Relaxed crystal structures

Sr3Pt2 (R-3), relaxed in r2SCAN:
{"group": "R-3", "cell": {"a": 9.327, "c": 17.769}, "sites": [["Sr", "3a", 0, 0, 0], ["Sr", "6c", 0, 0, 0.2009], ["Sr", "18f", 0.014, 0.2663, 0.5936], ["Pt", "18f", 0.0213, 0.6068, 0.5654]]}

Rh2Pt7 (P-31m), relaxed in r2SCAN:
{"group": "P-31m", "cell": {"a": 4.801, "c": 6.793}, "sites": [["Rh", "2c", "1/3", "2/3", 0], ["Pt", "1a", 0, 0, 0], ["Pt", "6k", 0.3352, 0, 0.3291]]}

Sr6Pt (Pnma), relaxed in r2SCAN:
{"group": "Pnma", "cell": {"a": 14.256, "b": 12.985, "c": 7.493}, "sites": [["Sr", "4c", -0.0004, 0.25, 0.2355], ["Sr", "4c", 0.2453, 0.25, 0.5932], ["Sr", "8d", 0.0038, 0.0875, 0.7487], ["Sr", "8d", 0.2444, 0.0886, 0.0782], ["Pt", "4c", 0.122, 0.25, 0.9149]]}

Sr2Rh3 (Cmce), relaxed in r2SCAN:
{"group": "Cmce", "cell": {"a": 5.405, "b": 10.492, "c": 7.911}, "sites": [["Sr", "8f", 0, 0.1578, 0.4021], ["Rh", "4a", 0, 0, 0], ["Rh", "8e", 0.25, 0.4156, 0.25]]}

Sr4Rh (Cmce), relaxed in r2SCAN:
{"group": "Cmce", "cell": {"a": 8.498, "b": 14.888, "c": 7.083}, "sites": [["Sr", "8e", 0.25, 0.0763, 0.25], ["Sr", "8f", 0, 0.1627, 0.7796], ["Rh", "4a", 0, 0, 0]]}

Sr8Rh5 (Pm-3m), relaxed in r2SCAN:
{"group": "Pm-3m", "cell": {"a": 7.251}, "sites": [["Sr", "8g", 0.2517, 0.2517, 0.2517], ["Rh", "1a", 0, 0, 0], ["Rh", "1b", 0.5, 0.5, 0.5], ["Rh", "3c", 0, 0.5, 0.5]]}

Sr2Rh (P-3m1), relaxed in r2SCAN:
{"group": "P-3m1", "cell": {"a": 4.374, "c": 6.905}, "sites": [["Rh", "1a", 0, 0, 0], ["Sr", "2d", "1/3", "2/3", 0.2193]]}
